Relaxed surfaces of SrIrO4 (Pbcn)

Miller indices refer to the conventional cell with roughly a = 5.5 Å, b = 12.8 Å, c = 5.0 Å. A slab's termination, or an adsorbate's site, needn't be the most stable one. Unless it was free, the lattice is the bulk crystal's, which may come from another functional.

A (122) slab (20 Ir, 80 O and 20 Sr atoms, net moment 1.1 μB), relaxed in r2SCAN with the first 50 atoms held:
120
Lattice="12.1865 0 0 2.1591 13.5838 0 0 0 27.4683" pbc="T T F"
O 8.262 1.896 11.546
Ir 7.365 8.36 11.531
Sr 4.858 11.518 11.618
O 2.599 8.791 11.829
O 1.889 0.328 11.867
Sr 6.285 0.453 11.937
O 6.037 7.136 11.911
Ir 3.778 3.612 12.024
O 8.693 7.179 12.028
O 10.681 0.403 12.071
Ir 9.872 1.966 12.624
O 2.969 5.176 12.576
O 7.116 11.983 12.62
Sr 7.365 5.125 12.71
O 9.772 12.026 12.737
O 11.761 5.25 12.781
O 13.21 10.371 12.819
Sr 10.951 7.644 13.03
O 5.388 3.682 13.102
Ir 8.444 10.802 13.117
O 7.117 9.295 13.211
O 9.341 3.769 13.34
O 11.482 2.607 13.494
O 3.678 10.664 13.623
O 3.248 2.693 13.732
Ir 2.351 9.157 13.717
Sr 12.031 12.315 13.803
O 9.772 9.588 14.015
O 9.062 1.125 14.053
Sr 1.271 1.25 14.123
O 13.209 7.933 14.096
Ir 10.951 4.409 14.21
O 3.679 7.976 14.214
O 5.668 1.2 14.257
Ir 4.858 2.763 14.81
O 10.141 5.972 14.762
O 2.102 12.78 14.805
Sr 2.351 5.922 14.896
O 4.759 12.823 14.923
O 6.747 6.047 14.966
O 8.196 11.168 15.005
Sr 5.937 8.441 15.216
O 12.561 4.479 15.288
Ir 3.431 11.599 15.303
O 2.103 10.092 15.397
O 4.327 4.566 15.525
O 6.468 3.403 15.68
O 10.851 11.461 15.808
O 10.421 3.49 15.917
Ir 9.524 9.954 15.903
O 11.012 12.275 8.076
O 11.23 8.145 8.281
O 9.584 3.759 8.48
Ir 7.944 0.056 8.776
O 9.502 1.111 9
O 7.274 1.869 9.146
Sr 9.032 6.115 9.21
O 1.504 9.121 9.285
O 1.115 1.346 9.377
Sr 10.072 10.385 9.538
O 8.694 12.887 9.543
O 1.502 6.419 9.609
Ir 12.358 7.627 9.55
Ir 8.788 2.82 9.821
O 7.866 8.093 9.754
O 5.536 13.291 9.767
Sr 13.574 13.362 9.863
O 11.132 6.275 10.159
Ir 2.596 1.183 10.429
O 7.925 4.344 10.429
O 12.18 11.258 10.449
Sr 12.383 4.288 10.609
O 4.555 4.479 10.626
O 2.659 11.327 10.557
O 10.404 2.908 10.928
O 6.061 9.499 10.888
Ir 13.54 10.09 10.92
Sr 3.838 6.846 10.976
O 2.174 3.023 11.113
O 12.056 8.643 11.057
O 4.25 1.808 11.269
O 8.77 9.878 11.465
Sr 6.975 13.06 16.147
O 4.046 1.849 16.213
Sr 8.44 2.108 16.217
O 8.228 8.698 16.241
O 4.707 10.358 16.243
O 10.889 8.785 16.343
O 0.699 1.962 16.476
Ir 6.005 5.227 16.481
O 5.219 6.897 16.847
O 9.752 0.209 16.868
Ir 12.049 3.532 16.993
Sr 9.505 6.727 16.978
O 1.843 7.052 17.17
O 3.078 11.949 17.173
O 7.174 0.047 17.327
O 7.611 5.23 17.345
Sr 12.951 9.573 17.445
Ir 10.657 12.417 17.363
O 9.347 10.899 17.557
O 1.466 4.286 17.77
O 11.478 5.366 17.776
Sr 11.802 0.285 18.079
O 5.128 4.674 18.061
Ir 4.358 10.654 18.14
O 5.722 12.105 18.143
Sr 3.472 3.039 18.152
O 11.234 2.73 18.399
Ir 13.032 6.165 18.415
O 2.954 9.459 18.438
O 11.787 11.856 18.614
O 5.525 9.385 18.7
Sr 4.065 7.298 18.789
O 12.095 7.697 18.803
O 4.19 0.879 19.124
Ir 4.964 13.385 19.372
O 3.93 11.746 19.646
O 1.925 5.94 19.791
O 1.429 0.722 19.974

A (211) slab (20 Ir, 80 O and 20 Sr atoms, net moment 0.7 μB), relaxed in r2SCAN with the first 49 atoms held:
120
Lattice="11.6531 0 0 4.5158 12.9919 0 0 0 28.8036" pbc="T T F"
Ir 10.888 10.423 12.023
O 11.098 2.582 12.246
O 12.798 10.696 12.212
Ir 2.803 5.648 12.351
O 4.098 0.43 12.48
O 4.123 4.14 12.525
Sr 0.546 0.317 12.573
O 8.647 0.388 12.702
O 6.355 8.959 12.867
O 10.88 5.207 13.045
Sr 14.457 9.03 12.996
O 10.905 8.917 13.089
Ir 12.199 3.699 13.218
O 3.905 6.765 13.323
O 6.72 11.643 13.358
Ir 8.63 11.916 13.546
O 10.54 11.593 13.621
O 1.647 2.303 13.711
Sr 6.372 6.585 13.768
O 1.865 5.037 13.934
O 8.622 3.854 14.025
Sr 4.114 2.306 14.191
O 8.84 6.589 14.249
O 4.462 10.291 14.338
Ir 6.372 9.967 14.413
O 6.582 2.126 14.636
O 8.282 10.24 14.602
Ir 9.941 5.192 14.741
O 11.26 3.685 14.914
O 15.751 12.966 14.87
Sr 12.199 12.853 14.963
O 8.647 12.924 15.092
O 13.493 8.504 15.257
O 6.364 4.751 15.435
Sr 9.941 8.574 15.386
O 6.389 8.461 15.479
Ir 7.683 3.244 15.608
O 11.042 6.31 15.713
O 13.857 11.187 15.748
Ir 4.114 11.46 15.936
O 6.025 11.137 16.011
O 8.784 1.847 16.1
Sr 13.51 6.13 16.158
O 9.002 4.581 16.324
O 4.106 3.399 16.415
Sr 11.252 1.851 16.581
O 4.324 6.133 16.639
O 11.599 9.835 16.728
Ir 13.51 9.512 16.803
O 1.727 1.333 7.956
O 3.968 9.755 8.24
O 4.418 12.433 8.572
O 7.752 12.103 8.804
Ir 6.14 12.823 9.031
Sr 4.257 7.561 9.202
O 6.029 4.824 9.325
O 6.668 7.448 9.316
Sr 1.694 3.137 9.524
O 13.622 11.153 9.613
Ir 3.841 10.813 9.723
O 3.989 2.953 9.794
O 8.875 5.133 9.798
O 8.628 0.867 10.102
O 5.711 11.128 10.121
Ir 7.414 6.025 10.204
Sr 4.957 0.668 10.259
O 1.729 0.921 10.498
O 10.759 9.401 10.517
O 3.728 5.651 10.617
Sr 7.435 9.49 10.683
Ir 5.067 4.1 10.8
O 3.864 9.277 10.815
O 11.237 12.101 10.968
Ir 13.172 12.356 11.117
O 15.09 12.058 11.248
O 6.159 2.662 11.267
O 8.342 7.304 11.293
Sr 10.732 7.095 11.52
O 13.123 4.311 11.612
O 6.465 5.37 11.639
Sr 8.577 2.668 11.85
O 13.316 7.012 11.832
O 8.974 10.798 11.942
O 2.06 1.677 17.044
O 3.781 9.765 17.026
Ir 5.405 4.722 17.146
O 11.213 12.584 17.199
O 6.774 3.249 17.325
Sr 7.735 12.484 17.255
O 8.902 7.847 17.548
O 15.848 12.447 17.516
Sr 5.568 8.081 17.647
O 1.848 4.284 17.854
O 13.439 8.021 17.913
O 9.305 10.71 17.918
Ir 3.164 2.795 18.046
O 6.5 5.886 18.107
Ir 11.179 11.074 18.26
O 13.114 10.686 18.413
O 4.274 1.364 18.489
Sr 8.839 5.406 18.648
O 4.493 4.111 18.696
O 11.261 2.76 18.795
O 11.308 5.438 18.818
Sr 6.72 1.452 18.951
Ir 8.99 8.934 19.007
O 9.106 1.147 19.098
O 7.356 9.47 19.391
O 10.729 9.466 19.442
Sr 14.601 12.147 19.543
Ir 12.541 4.231 19.561
O 2.205 2.799 19.697
O 11.209 12.063 19.786
Sr 11.967 7.413 19.87
O 9.368 7.387 20.009
Ir 10.147 2.372 20.196
O 8.695 3.404 20.318
O 13.405 5.526 20.481
O 11.402 3.692 21.004
O 10.612 1.016 21.231

A (112) slab (20 Ir, 80 O and 20 Sr atoms), relaxed in r2SCAN with the first 50 atoms held:
120
Lattice="12.1865 0 0 -5.0137 12.9724 0 0 0 28.1457" pbc="T T F"
O 4.309 0.666 11.762
O 2.168 1.837 11.806
O 8.262 0.711 12.011
O -3.125 12.084 12.064
Sr 3.778 5.709 12.154
Sr 1.271 12.195 12.154
O 5.668 12.123 12.278
O 6.037 8.433 12.405
O -0.057 10.056 12.48
O -0.056 7.307 12.61
O 2.6 10.078 12.604
Ir 3.778 2.322 12.771
Ir 1.271 8.808 12.771
Ir 9.872 0.599 13.086
Ir 7.365 7.085 13.086
O 8.692 8.586 13.247
O 6.037 5.815 13.253
O 8.693 5.837 13.377
O 2.599 7.46 13.452
O 2.969 3.77 13.579
Sr 7.365 3.698 13.703
Sr 4.858 10.184 13.703
O 5.388 2.209 13.846
O -0.426 3.809 13.793
O 11.482 1.083 14.051
O 9.341 2.255 14.095
O 3.248 1.129 14.3
Sr -1.235 6.126 14.443
O 4.048 12.501 14.353
Sr -3.742 12.613 14.443
O 0.654 12.54 14.566
O 1.024 8.85 14.694
O 7.116 10.473 14.769
O 7.117 7.724 14.899
O -2.414 10.496 14.892
Ir 10.951 2.739 15.06
Ir 8.444 9.225 15.06
Ir 4.858 1.016 15.374
Ir 2.351 7.502 15.374
O 1.023 6.232 15.542
O 3.678 9.003 15.535
O 3.679 6.254 15.665
O -2.415 7.877 15.741
O 10.141 4.187 15.868
Sr 2.351 4.115 15.992
Sr -0.156 10.601 15.992
O 0.375 2.627 16.135
O 6.747 4.226 16.082
O 6.468 1.5 16.34
O 4.327 2.672 16.383
O 4.275 7.07 7.575
O 3.653 10.992 8.025
O 6.604 5.005 8.647
O 6.629 7.735 8.75
Ir 5.227 6.183 8.766
Ir 2.873 12.287 8.954
O 9.598 2.949 9.215
Sr 3.156 8.835 9.203
O 4.048 4.85 9.277
O 9.46 0.242 9.42
O 3.387 1.362 9.385
Sr 5.332 2.777 9.456
O 7.236 1.129 9.571
O -0.783 7.357 9.604
O 1.379 11.614 9.585
O 1.013 0.54 9.92
Sr 8.886 5.247 9.966
O -1.598 11.734 10.016
Sr 6.492 11.83 10.074
O 5.099 9.753 10.207
O 7.767 9.696 10.347
Ir 8.803 1.876 10.448
O 4.863 7.085 10.368
Ir 6.419 8.455 10.473
Ir 2.648 0.242 10.643
O 1.443 5.398 10.818
Ir 0.127 6.612 10.901
O 1.531 8.157 10.946
O -1.165 5.22 11.147
O 7.859 3.31 11.172
O 7.611 7 11.156
Sr 0.198 3.191 11.432
O 10.388 1.816 11.567
O 4.677 3.457 11.622
Sr -2.314 9.93 11.56
O -1.055 12.853 16.523
O 10.436 1.521 16.579
Sr 5.937 6.38 16.586
Sr 8.438 0.147 16.714
O 0.781 0.029 16.975
O 8.199 9.31 16.99
O 4.788 11.09 17
O 2.091 8.153 17.199
Ir 3.496 9.699 17.244
O 2.179 10.913 17.328
Ir 5.987 3.095 17.502
Ir -0.166 1.463 17.697
Ir -2.796 7.854 17.673
O 8.042 6.615 17.799
O -1.239 9.224 17.777
O -1.477 6.556 17.937
Sr 9.315 4.48 18.072
O 5.218 4.576 18.129
O 7.622 2.798 18.226
Sr 6.924 11.064 18.179
O 4.405 8.953 18.542
O 1.4 2.214 18.574
O 2.23 4.711 18.557
Sr 3.302 0.561 18.688
O -0.827 3.094 18.728
O 5.248 1.976 18.76
O 11.227 0.389 18.931
Sr 0.467 7.471 18.941
O -0.426 11.46 18.866
Ir 0.743 4.026 19.193
O -3.004 8.573 19.396
Ir -1.603 10.127 19.379
O -2.98 11.304 19.499
O -0.041 5.317 20.124
O -0.65 9.241 20.57
